Relaxed structures: amorphous SiO2/HfO2 with an oxide layer of 75% Mo and 25% Sm

Each slab has the added oxide between SiO2 below and HfO2 above. Learned potentials melted, quenched and relaxed it. DFT then relaxed only its middle, for up to 12 steps.

A slab (Hf24Mo6O117Si24Sm2), relaxed in r2SCAN:
173
Lattice="10.5 0 0 0 10.5 0 0 0 31" pbc="T T F"
O 3.78 10.468 5.425
O 1.109 0.936 5.503
O 9.047 0.356 5.714
O 6.567 9.819 5.684
O 8.426 7.992 5.842
Si 2.573 0.771 6.184
Si 8.095 9.594 6.216
Si 10.237 1.318 6.338
O 10.096 2.97 6.349
O 6.473 6.124 6.34
Si 5.128 10.182 6.349
O 3.135 2.263 6.523
O 8.878 5.301 6.588
Si 7.968 6.648 6.698
O 5.051 3.951 6.868
O 5.435 1.147 7.031
O 4.681 8.892 7.234
Si 4.541 2.48 7.319
Si 9.962 4.317 7.311
Si 5.628 5.337 7.491
O 0.673 5.413 7.59
O 2.347 10.496 7.62
O 8.275 9.634 7.828
O 10.433 0.871 7.893
O 2.32 7.533 8.009
O 4.578 6.407 8.099
Si 3.906 7.888 8.248
O 7.896 7.128 8.267
Si 0.96 6.769 8.484
O 10.276 7.886 8.472
Si 1.273 0.52 8.724
O 6.603 4.826 8.69
O 9.624 3.639 8.758
Si 8.754 8.41 8.78
O 4.354 2.448 8.925
O 1.752 1.915 9.428
O 4.232 8.216 9.844
O 1.05 6.301 10.021
O 0.86 10.091 9.991
O 7.529 3.028 10.071
Si 9.125 2.99 10.17
Si 6.743 4.429 10.182
O 8.386 8.846 10.27
O 9.508 1.429 10.43
Si 4.805 2.472 10.507
O 7.498 5.74 10.744
O 5.353 3.973 10.872
Si 1.983 2.42 10.964
O 1.671 3.98 11.047
O 5.83 1.355 11.089
O 3.377 6.039 11.135
Si 0.06 0.429 11.172
Si 1.803 5.588 11.257
Si 4.245 7.381 11.257
O 3.501 2.188 11.401
O 9.386 3.836 11.546
O 1.102 1.424 11.924
Si 8.416 9.139 11.858
O 5.674 7.043 11.975
O 9.866 9.838 12.143
Si 7.181 6.416 12.172
O 3.507 8.382 12.358
O 7.336 10.22 12.36
Si 6.626 1.175 12.497
O 8.156 7.681 12.555
O 1.237 6.043 12.667
O 7.6 2.42 12.855
Si 8.507 3.786 12.963
O 7.479 5.126 13.126
O 5.591 1.053 13.737
Mo 2.888 8.749 14.05
O 9.524 3.89 14.165
O 1.219 8.537 14.182
O 3.329 10.477 14.489
Sm 0.312 5.595 14.561
Si 4.69 0.796 15.03
O 9.037 1.085 15.323
O 3.607 7.761 15.278
O 4.083 2.252 15.536
O 1.769 4.025 15.452
O 8.954 6.381 15.704
O 7.854 9.197 15.951
O 5.335 0.01 16.232
Mo 2.593 2.86 16.43
O 1.403 6.714 16.39
O 1.464 1.52 16.538
Mo 9.001 10.384 16.49
O 3.913 5.39 16.565
O 0.274 9.702 16.749
O 6.445 6.726 16.98
Mo 8.143 6.325 17.24
Mo 2.931 6.59 17.231
Sm 6.039 8.948 17.577
O 8.303 0.542 18.029
O 2.933 3.531 18.014
O 8.475 4.76 18.043
O 3.881 8.039 17.959
Mo 1.424 10.436 18.047
O 8.707 7.757 18.16
O 3.081 0.62 18.26
O 2.407 6.072 18.948
O 0.381 0.898 18.972
O 1.667 9.081 19.213
O 6.907 9.121 19.681
O 7.418 2.71 19.885
Hf 8.71 1.09 20.044
O 4.731 2.645 19.961
O 9.88 2.832 20.011
O 7.272 6.152 19.951
Hf 3.414 4.305 20.081
O 4.564 6.103 20.055
O 9.835 6.157 20.058
Hf 3.421 7.819 20.103
O 4.38 9.629 20.053
O 2.232 2.601 20.244
Hf 8.525 4.448 20.182
O 9.535 9.616 20.192
Hf 3.502 1.018 20.306
Hf 8.473 7.84 20.302
O 7.195 0.747 21.411
O 1.925 4.685 21.386
O 1.836 7.807 21.369
O 1.965 0.479 21.478
Hf 6.096 2.625 21.468
Hf 0.695 2.692 21.492
Hf 5.976 6.105 21.525
Hf 0.579 9.566 21.485
Hf 5.961 9.555 21.453
Hf 0.605 6.154 21.553
O 7.167 4.389 21.753
O 9.939 0.984 21.883
O 4.608 4.319 21.904
O 4.57 7.864 21.903
O 7.133 7.875 21.87
O 4.711 0.91 21.968
O 9.895 4.381 21.979
O 9.838 7.859 22.008
O 0.517 2.624 23.619
O 5.771 2.624 23.624
O 0.521 6.12 23.617
O 5.77 6.126 23.625
O 0.52 9.621 23.619
O 5.773 9.621 23.623
O 3.245 2.627 23.821
O 8.491 2.625 23.812
O 3.243 6.128 23.819
O 8.493 6.128 23.812
O 3.243 9.629 23.821
O 8.495 9.625 23.813
Hf 4.359 0.877 24.112
Hf 9.608 0.877 24.101
Hf 4.359 4.378 24.109
Hf 9.607 4.376 24.099
Hf 4.357 7.879 24.111
Hf 9.609 7.876 24.099
Hf 1.772 2.626 25.205
Hf 7.025 2.624 25.206
Hf 1.771 6.124 25.205
Hf 7.026 6.126 25.206
Hf 1.77 9.625 25.206
Hf 7.027 9.622 25.206
O 0.479 0.875 25.574
O 2.918 0.877 25.636
O 5.733 0.875 25.581
O 8.174 0.875 25.628
O 0.478 4.376 25.573
O 2.919 4.376 25.633
O 5.731 4.378 25.582
O 8.172 4.376 25.625
O 0.477 7.876 25.574
O 2.917 7.876 25.634
O 5.731 7.88 25.581
O 8.174 7.874 25.63

A slab (Hf24Mo6O117Si24Sm2), relaxed in r2SCAN:
173
Lattice="10.5 0 0 0 10.5 0 0 0 30" pbc="T T F"
O 0.8 4.905 5.032
O 2.121 7.28 5.016
O 3.674 9.359 5.321
O 4.831 1.484 5.426
O 0.813 2.128 5.378
O 10.127 7.461 5.387
O 3.021 3.514 5.493
Si 0.868 6.426 5.6
O 6.137 9.443 5.656
Si 1.425 3.586 5.781
O 0.05 10.174 5.79
Si 4.831 10.38 5.9
Si 3.241 7.932 5.988
Si 4.372 2.923 6.181
O 5.405 4.219 6.166
O 4.287 6.705 6.172
Si 9.913 8.779 6.341
O 6.742 6.724 6.409
Si 0.687 0.964 6.527
O 8.355 8.876 6.571
Si 6.857 8.357 6.653
Si 5.452 5.758 6.779
O 1.055 6.288 7.218
O 2.126 0.716 7.27
O 1.073 3.748 7.356
O 2.691 8.242 7.505
O 4.603 10.493 7.492
O 4.023 2.496 7.724
O 10.264 1.556 7.751
O 0.096 8.623 7.803
Si 3.498 0.993 8.122
Si 1.317 7.613 8.108
O 6.269 8.581 8.138
O 5.309 5.519 8.386
Si 0.381 2.865 8.51
O 9.617 3.742 9.027
O 7.498 0.136 9.493
Si 6.644 9.22 9.564
O 3.472 0.815 9.704
O 1.469 2.673 9.716
O 1.371 7.2 9.662
Si 4.666 5.154 9.88
O 3.045 4.738 10.064
O 5.499 3.785 10.276
O 5.205 9.42 10.33
O 7.673 8.252 10.381
Si 9.478 3.591 10.628
O 2.432 9.213 10.744
Si 3.776 10.085 10.689
Si 8.088 0.903 10.822
O 9.343 1.944 10.8
Si 1.889 3.839 10.821
O 5.053 6.257 10.96
Si 1.316 8.076 11.024
O 8.06 4.202 11.129
O 0.325 4.318 11.219
O 10.282 8.565 11.194
O 6.828 1.816 11.271
Si 6.646 3.41 11.308
Si 8.705 8.67 11.585
O 8.414 10.245 11.902
O 3.916 0.198 12.21
O 2.45 3.392 12.278
O 1.793 7.311 12.372
O 8.271 7.728 12.808
O 6.194 3.742 12.855
Sm 5.579 6.329 13.093
O 5.739 8.761 13.106
Mo 5.058 10.266 13.577
Si 3.072 3.759 13.748
O 6.3 1.142 13.825
O 3.845 5.152 13.813
Si 1.255 7.023 13.873
O 4.157 2.525 14.002
Si 5.756 2.68 14.015
O 0.911 5.436 13.954
O 10.412 7.819 14.224
O 0.567 0.23 14.296
O 7.449 5.873 14.321
O 9.445 3.581 14.441
Mo 8.638 7.141 14.634
O 2.064 3.554 15.044
O 2.351 7.406 15.019
O 4.173 9.954 14.963
Mo 0.123 4.408 15.33
O 5.184 7.218 15.296
O 6.331 3.173 15.423
O 7.925 8.277 15.649
O 9.612 5.887 15.762
Mo 0.827 0.749 15.911
Mo 3.743 7.135 16.227
O 0.263 2.463 16.302
O 2.556 0.963 16.374
O 4.238 2.883 17.107
O 0.106 10.207 17.12
O 0.792 4.651 17.179
O 3.741 5.615 17.182
Hf 2.194 3.078 17.251
Mo 6.024 3.248 17.256
O 3.77 8.457 17.335
O 7.11 4.645 17.386
O 6.616 1.737 17.935
Sm 3.732 0.03 18.598
O 1.767 1.651 18.698
O 9.145 1.396 19.04
O 5.473 4.012 19.047
O 2.366 4.054 19.034
O 9.133 6.622 18.977
O 5.804 9.6 18.988
O 2.109 6.597 19.079
O 5.643 6.615 19.052
O 1.912 9.424 19.073
O 9.075 9.382 19.11
O 9.143 4.161 19.154
Hf 0.273 0.15 19.333
Hf 0.332 5.472 19.281
Hf 7.501 0.137 19.358
Hf 7.441 5.513 19.359
Hf 3.879 5.565 19.387
O 3.97 1.705 20.25
Hf 9.142 2.772 20.537
Hf 5.599 8.163 20.524
O 7.214 1.686 20.65
Hf 2.133 2.728 20.563
Hf 9.139 8.01 20.591
Hf 2.118 8.078 20.573
Hf 5.55 2.832 20.682
O 0.417 1.627 20.833
O 0.352 6.897 20.799
O 3.887 6.952 20.838
O 7.375 6.979 20.807
O 0.486 4.183 20.923
O 3.871 9.428 20.927
O 7.311 4.235 20.994
O 0.319 9.442 21.045
O 3.884 4.222 21.061
O 7.372 9.502 21.056
O 2.118 3.071 22.677
O 5.615 3.073 22.678
O 9.117 3.067 22.681
O 2.117 8.319 22.692
O 5.616 8.32 22.693
O 9.116 8.317 22.691
O 2.118 0.345 22.88
O 5.62 0.345 22.882
O 9.118 0.34 22.885
O 2.117 5.597 22.877
O 5.622 5.597 22.882
O 9.119 5.595 22.878
Hf 0.368 4.483 23.163
Hf 3.868 4.485 23.163
Hf 7.37 4.483 23.166
Hf 0.369 9.731 23.176
Hf 3.868 9.732 23.176
Hf 7.367 9.731 23.178
Hf 2.119 1.822 24.262
Hf 5.619 1.821 24.263
Hf 9.119 1.817 24.264
Hf 2.118 7.064 24.272
Hf 5.62 7.066 24.273
Hf 9.12 7.063 24.272
O 0.371 3.112 24.633
O 3.864 3.113 24.633
O 7.364 3.11 24.635
O 0.368 8.358 24.648
O 3.867 8.359 24.648
O 7.364 8.357 24.649
O 0.369 0.673 24.694
O 3.869 0.674 24.693
O 7.368 0.672 24.698
O 0.368 5.917 24.693
O 3.868 5.918 24.692
O 7.374 5.917 24.696

A slab (Hf24Mo6O117Si24Sm2), relaxed in r2SCAN:
173
Lattice="10.5 0 0 0 10.5 0 0 0 30" pbc="T T F"
O 8.537 1.519 5.002
O 7.627 9.33 5.038
O 7.318 6.586 5.104
O 9.685 7.836 5.234
O 0.241 3.421 5.345
O 8.149 4.062 5.277
O 1.026 5.926 5.508
O 5.529 4.662 5.649
Si 7.677 0.293 5.733
Si 9.214 2.897 5.661
Si 8.112 7.9 5.668
Si 7.079 5.138 5.838
O 2.837 4.144 5.896
Si 1.261 4.443 6.146
Si 0.442 7.311 6.087
O 6.146 0.677 6.166
O 1.574 8.473 6.353
Si 4.309 4.074 6.575
O 4.557 2.524 6.887
O 8.451 0.153 7.151
O 9.367 2.627 7.259
O 7.882 7.853 7.289
O 7.405 5.312 7.43
Si 5.653 1.527 7.486
O 10.353 6.924 7.538
O 3.285 7.091 7.65
Si 2.449 8.462 7.736
O 0.984 4.418 7.766
Si 8.473 1.536 8.019
O 4.376 4.827 8.009
O 7.002 2.208 8.089
O 3.362 9.729 8.084
Si 7.291 6.694 8.278
O 5.745 7.101 8.427
Si 4.351 6.326 8.585
O 5.289 0.64 8.768
O 1.488 8.399 9.023
Si 0.107 7.568 9.062
Si 0.596 4.621 9.309
O 9.127 0.956 9.38
Si 4.05 10.364 9.374
O 9.634 8.747 9.688
O 0.367 6.165 9.835
O 7.769 6.527 9.819
O 9.761 3.866 9.857
O 3.036 0.958 10.001
O 1.85 3.93 10.095
O 3.766 6.254 10.065
Si 9.639 10.26 10.351
O 4.446 9.291 10.515
O 0.621 0.265 10.852
Si 2.079 0.75 11.255
Si 7.366 6.221 11.407
Si 9.416 3.86 11.461
O 5.768 5.866 11.644
Si 4.127 6.056 11.622
Si 1.914 3.828 11.704
O 8.685 10.315 11.665
O 8.739 2.449 11.801
O 8.31 4.972 11.815
O 2.117 2.178 12.128
O 3.165 4.796 12.149
Si 4.062 9.04 12.089
O 0.38 4.105 12.223
O 3.7 7.475 12.315
O 7.807 7.466 12.345
O 2.763 10.133 12.291
O 0.162 8.11 12.468
Si 8.325 1.117 12.613
O 6.765 1.05 13.017
O 5.257 9.406 13.078
Mo 9.313 7.871 13.48
O 9.262 1.128 13.925
Si 5.806 0.157 14.028
O 9.636 6.458 14.334
O 4.428 0.924 14.384
Sm 2.312 0.956 14.389
O 9.313 9.249 14.708
O 3.461 4.945 14.992
O 6.769 10.153 15.245
O 1.888 9.538 15.537
Mo 9.022 0.439 15.742
O 5.898 5.926 15.673
O 2.192 2.691 15.754
O 8.053 1.871 16.184
O 5.116 2.898 16.167
O 0.201 1.119 16.293
Mo 3.689 3.923 16.309
O 4.499 9.325 16.356
O 7.642 7.42 16.892
O 10.289 3.859 17.02
Mo 2.893 9.456 16.993
O 8.545 9.946 17.08
Mo 0.919 2.63 17.344
Mo 6.417 6.179 17.254
Hf 6.48 9.281 17.33
Hf 6.643 2.384 17.644
O 7.093 4.449 17.602
O 4.319 4.99 17.645
O 2.805 0.57 17.816
O 5.841 0.583 17.9
O 2.446 3.531 17.94
O 5.329 7.601 17.908
O 2.594 8.113 18.089
O 0.419 2.285 19.029
O 7.846 2.41 19.196
O 7.314 9.083 19.19
O 5.263 2.63 19.282
Sm 9.024 4.387 19.252
O 7.759 6.244 19.341
O 10.343 6.3 19.441
O 10.302 9.279 19.391
O 5.26 5.934 19.646
Hf 3.961 0.938 19.682
Hf 4.039 4.284 19.702
O 4.602 9.506 19.671
Hf 3.927 7.548 19.756
Hf 8.944 7.875 19.796
O 2.703 5.72 19.994
O 2.22 0.455 20.535
O 2.928 2.775 20.456
O 2.242 7.984 20.862
Hf 6.684 2.428 21.004
Hf 1.044 6.198 20.978
Hf 0.882 9.534 20.975
Hf 6.393 9.537 20.99
Hf 1.097 2.296 21.064
O 7.707 4.24 21.135
Hf 6.62 6.001 21.094
O 7.498 0.655 21.221
O 0.228 4.191 21.243
O 5.018 0.886 21.406
O 7.626 7.847 21.377
O 5.104 4.221 21.483
O 5.059 7.701 21.475
O 10.237 7.767 21.543
O 10.387 0.782 21.566
O 6.253 2.502 23.14
O 6.251 6.006 23.142
O 6.25 9.513 23.139
O 1.005 2.497 23.161
O 1.004 6.002 23.163
O 1.005 9.504 23.162
O 3.724 2.504 23.344
O 8.978 2.499 23.348
O 3.721 6.006 23.34
O 3.721 9.505 23.342
O 8.977 9.502 23.346
O 8.978 6.003 23.351
Hf 4.841 0.755 23.623
Hf 10.096 0.751 23.643
Hf 4.839 4.255 23.624
Hf 10.093 4.25 23.645
Hf 4.838 7.757 23.621
Hf 10.094 7.753 23.645
Hf 2.26 2.501 24.743
Hf 7.501 2.5 24.729
Hf 2.26 6.003 24.743
Hf 7.501 6.003 24.73
Hf 2.26 9.503 24.744
Hf 7.501 9.504 24.727
O 0.965 0.755 25.12
O 6.208 0.759 25.099
O 0.963 4.252 25.12
O 6.208 4.257 25.097
O 0.964 7.754 25.12
O 6.208 7.762 25.093
O 8.651 0.75 25.162
O 3.409 0.752 25.16
O 3.407 4.255 25.158
O 8.647 4.25 25.161
O 3.408 7.753 25.159
O 8.648 7.754 25.163

A slab (Hf24Mo6O117Si24Sm2), relaxed in r2SCAN:
173
Lattice="10.5 0 0 0 10.5 0 0 0 30" pbc="T T F"
O 0.289 7.352 5.043
O 8.168 8.371 5.042
O 7.539 0.433 5.202
O 2.95 8.216 5.248
O 5.524 9.154 5.173
O 8.546 5.795 5.251
O 7.878 3.098 5.577
Si 9.219 7.242 5.576
Si 7.068 9.426 5.643
O 3.415 0.221 5.904
O 10.325 4.081 5.948
Si 4.06 9.236 5.903
O 9.895 1.526 5.97
Si 1.636 7.568 5.97
Si 8.265 1.59 6.079
O 1.94 2.366 6.097
Si 8.732 4.411 6.07
Si 0.412 2.685 6.513
O 2.099 6.208 6.742
Si 2.875 1.327 6.948
O 9.375 7.399 7.194
O 1.203 8.597 7.159
O 7.112 9.356 7.275
O 4.313 8.902 7.454
O 4.19 2.051 7.593
O 8.316 4.594 7.614
O 7.849 1.303 7.657
O 9.588 9.929 7.907
Si 10.303 8.498 7.957
O 1.874 0.763 8.138
O 0.317 2.795 8.142
O 5.764 4.244 8.143
O 3.12 4.274 8.168
Si 2.657 5.803 8.217
Si 8.041 10.284 8.243
Si 4.426 3.384 8.496
O 3.954 6.67 8.673
Si 7.222 4.547 8.783
Si 4.101 8.274 8.903
Si 0.987 1.723 9.155
O 1.387 5.836 9.221
O 7.396 6.027 9.48
O 10.444 8.015 9.496
O 2.749 8.806 9.642
O 7.732 10.073 9.799
O 5.289 8.71 9.913
O 10.441 0.824 10.011
O 7.521 3.484 9.975
O 4.498 3.062 10.052
O 1.791 2.531 10.313
Si 0.59 6.738 10.269
O 4.814 0.653 10.94
O 9.809 5.926 10.93
Si 8.159 6.297 10.872
Si 2.381 8.674 11.231
O 8.129 7.836 11.261
Si 7.909 9.436 11.286
Si 5.087 9.601 11.278
Si 4.703 2.206 11.391
O 1.645 7.227 11.395
Si 0.093 0.316 11.55
Si 7.434 3.537 11.615
O 1.26 9.716 11.642
O 7.569 5.215 11.948
Si 1.829 2.591 11.957
O 3.785 8.934 12.025
O 9.17 10.169 11.999
O 6.046 2.815 12.077
O 6.499 9.593 12.073
O 3.39 2.297 12.345
O 8.715 3.003 12.37
O 0.717 1.493 12.477
O 1.392 3.968 12.641
O 3.778 5.34 12.863
Sm 9.834 4.727 13.219
O 1.218 6.147 13.912
O 8.996 6.734 14.147
Mo 2.691 5.24 14.153
O 2.039 9.665 14.741
O 6.417 4.187 15.072
O 6.514 9.978 15.205
O 2.353 3.626 15.26
O 9.723 9.522 15.273
O 10.024 3.965 15.459
O 3.453 6.212 15.461
Mo 9.268 7.662 15.605
Mo 0.857 10.218 15.808
O 0.865 1.491 15.881
Mo 0.886 3.483 16.414
O 0.264 7.18 16.386
O 7.979 7.345 16.644
O 6.282 1.857 16.652
Mo 6.382 3.724 16.691
Mo 6.416 10.49 16.803
Sm 2.433 7.104 17.218
O 1.451 5.008 17.28
O 7.921 4.334 17.387
O 4.931 4.463 17.402
O 1.327 9.523 17.382
O 4.921 9.714 17.426
O 7.976 9.962 17.492
O 0.395 2.929 18.06
O 2.951 8.382 19.135
O 6.379 3.232 19.241
O 2.956 5.81 19.172
O 9.971 8.355 19.233
O 9.997 0.386 19.325
O 6.372 0.51 19.255
O 3.017 3.252 19.264
O 9.933 5.408 19.339
O 2.927 0.405 19.372
Hf 1.316 4.431 19.413
O 6.404 5.761 19.368
O 6.467 8.52 19.374
Hf 8.037 4.548 19.476
Hf 4.702 4.392 19.587
Hf 1.193 9.633 19.594
Hf 8.253 9.573 19.574
Hf 4.696 9.662 19.583
O 8.418 2.895 20.598
Hf 6.45 1.799 20.746
Hf 2.951 1.818 20.774
O 1.046 2.898 20.765
Hf 9.963 6.963 20.767
Hf 2.96 7.058 20.823
Hf 6.445 7.119 20.841
Hf 9.973 1.646 20.859
O 1.213 8.162 21.025
O 4.713 2.922 21.056
O 8.266 8.135 21.063
O 4.646 8.205 21.055
O 4.725 0.42 21.245
O 8.17 0.383 21.237
O 1.269 5.612 21.187
O 4.627 5.65 21.247
O 1.209 0.376 21.287
O 8.175 5.639 21.251
O 2.949 1.535 22.927
O 6.446 1.532 22.925
O 9.949 1.53 22.925
O 2.942 6.783 22.921
O 6.449 6.781 22.923
O 9.951 6.78 22.923
O 2.947 4.257 23.116
O 6.449 4.255 23.117
O 9.948 4.252 23.112
O 2.949 9.509 23.118
O 6.448 9.505 23.115
O 9.949 9.504 23.114
Hf 1.199 0.125 23.408
Hf 4.699 0.126 23.409
Hf 8.199 0.123 23.407
Hf 1.197 5.375 23.405
Hf 4.698 5.373 23.404
Hf 8.2 5.372 23.405
Hf 2.948 2.789 24.509
Hf 6.448 2.787 24.508
Hf 9.948 2.788 24.507
Hf 2.947 8.037 24.506
Hf 6.448 8.038 24.505
Hf 9.948 8.037 24.506
O 1.198 1.497 24.881
O 4.699 1.498 24.882
O 8.198 1.496 24.877
O 1.196 3.939 24.934
O 4.697 3.939 24.934
O 8.2 3.938 24.935
O 1.198 6.746 24.879
O 4.694 6.747 24.872
O 8.2 6.746 24.875
O 1.197 9.188 24.935
O 4.699 9.188 24.935
O 8.197 9.187 24.934

A slab (Hf24Mo6O117Si24Sm2), relaxed in r2SCAN:
173
Lattice="10.5 0 0 0 10.5 0 0 0 31" pbc="T T F"
O 8.62 4.161 5.493
O 5.714 4.137 5.685
O 0.747 5.16 5.651
O 2.702 7.331 5.778
O 5.277 7.773 5.964
O 3.892 2.138 6.113
O 7.341 6.293 6.102
Si 7.195 4.681 6.163
Si 10.064 4.243 6.312
O 3.81 9.864 6.29
O 3.202 4.806 6.401
Si 2.022 5.938 6.367
Si 4.367 3.67 6.535
Si 3.845 8.242 6.532
O 0.061 2.708 6.661
Si 6.628 7.547 6.818
O 7.486 8.92 6.75
O 9.301 0.423 6.931
Si 3.911 0.792 7.071
Si 8.727 9.537 7.582
O 7.202 4.192 7.701
O 9.757 8.275 7.664
Si 9.943 1.676 7.786
O 9.688 4.899 7.764
O 1.394 6.51 7.75
O 2.667 0.768 8.081
O 5.21 1.019 8.066
O 4.679 3.568 8.125
O 3.847 7.892 8.136
O 6.277 7.185 8.385
Si 0.535 7.675 8.47
Si 8.517 4.153 8.621
O 8.979 2.593 8.737
O 1.433 8.998 8.714
O 0.371 0.977 8.917
O 8.257 10.079 9.032
Si 1.675 0.043 9.118
Si 5.148 2.332 9.053
Si 4.896 7.31 9.243
O 6.54 2.676 9.839
O 10.456 7.031 9.818
O 8.33 5.035 9.943
O 4.396 5.896 9.889
O 4.095 2.078 10.283
O 5.039 8.344 10.487
Si 8.444 10.08 10.656
O 2.008 10.352 10.677
O 1.971 5.729 10.953
O 9.988 10.055 11.122
Si 0.622 6.567 11.208
O 7.794 0.917 11.312
Si 3.548 5.597 11.262
O 7.844 8.722 11.29
Si 7.109 2.381 11.354
Si 8.53 5.096 11.546
Si 0.916 9.617 11.675
Si 4.234 2.546 11.842
O 8.096 3.558 11.933
O 3.818 4.123 11.881
O 10.06 5.555 11.915
O 0.976 8 11.926
Si 4.698 8.203 12.079
O 7.617 6.257 12.225
O 5.786 2.382 12.3
O 3.945 6.786 12.286
O 3.842 9.485 12.518
Si 7.55 7.848 12.624
O 3.35 1.604 12.829
O 6.009 8.158 13.018
O 1.363 10.315 13.055
Si 2.953 0.097 13.272
O 8.468 8.279 13.885
O 2.268 5.716 14.262
O 3.088 10.273 14.866
O 3.52 3.383 15.237
O 8.072 4.702 15.283
O 7.863 0.285 15.514
Mo 2.426 4.71 15.596
O 0.266 9.556 15.611
Hf 8.849 8.878 15.74
Mo 1.987 9.368 16.105
O 1.339 1.452 16.2
O 0.807 4.116 16.304
O 1.953 7.683 16.282
O 9.21 7.071 16.403
O 4.263 8.627 16.488
O 6.916 8.022 16.591
Mo 8.122 5.579 16.715
O 6.667 2.27 16.917
O 9.429 2.216 17.05
O 3.384 5.382 16.998
Mo 8.009 1.134 17.07
Sm 4.784 3.371 17.329
Mo 0.894 2.478 17.462
O 6.46 5.202 17.527
Mo 5.547 8.552 17.58
O 2.381 10.137 17.651
O 9.026 10.051 17.653
O 9.254 4.775 17.757
O 6.175 10.281 17.762
O 2.547 3.011 17.982
O 5.108 7.222 18.861
O 0.678 1.472 18.954
O 7.818 1.372 19.209
Sm 2.43 5.391 19.228
O 4.476 1.611 19.273
O 0.594 4.012 19.394
O 4.562 4.331 19.412
O 0.597 6.712 19.354
O 7.943 6.675 19.419
O 4.358 9.502 19.434
O 0.842 9.496 19.636
Hf 2.601 0.121 19.665
O 7.808 4.139 19.67
Hf 6.273 5.478 19.724
O 7.73 9.411 19.747
Hf 9.522 10.49 19.688
Hf 6.073 0.269 19.843
Hf 9.566 5.42 19.827
O 2.757 6.994 20.794
Hf 4.333 2.919 20.936
O 2.508 1.635 20.962
Hf 7.874 2.731 21.019
Hf 0.809 2.778 20.963
Hf 0.861 7.967 20.962
Hf 4.412 8.1 20.992
O 9.61 1.564 21.053
Hf 7.89 7.947 21.07
O 6.12 1.698 21.242
O 6.061 6.883 21.224
O 2.57 4.121 21.337
O 9.611 6.833 21.364
O 9.591 9.349 21.439
O 2.675 9.454 21.414
O 9.623 4.118 21.486
O 6.036 4.2 21.458
O 5.975 9.482 21.489
O 0.834 3.007 23.104
O 4.332 3.012 23.101
O 7.84 3.007 23.103
O 0.837 8.256 23.111
O 4.336 8.261 23.109
O 7.845 8.256 23.112
O 0.832 0.284 23.306
O 4.334 0.286 23.301
O 7.837 0.282 23.305
O 0.835 5.535 23.304
O 4.337 5.539 23.296
O 7.837 5.535 23.301
Hf 2.586 4.424 23.585
Hf 6.085 4.425 23.584
Hf 9.586 4.422 23.589
Hf 2.583 9.673 23.594
Hf 6.084 9.673 23.593
Hf 9.586 9.67 23.597
Hf 0.833 1.762 24.691
Hf 4.333 1.762 24.685
Hf 7.835 1.759 24.689
Hf 0.837 7.007 24.696
Hf 4.338 7.008 24.691
Hf 7.839 7.006 24.695
O 2.584 0.616 25.116
O 6.082 0.616 25.114
O 9.583 0.614 25.119
O 2.583 3.057 25.06
O 6.082 3.056 25.055
O 9.584 3.055 25.065
O 2.59 5.862 25.113
O 6.086 5.862 25.112
O 9.585 5.86 25.117
O 2.585 8.305 25.067
O 6.088 8.304 25.065
O 9.589 8.303 25.074
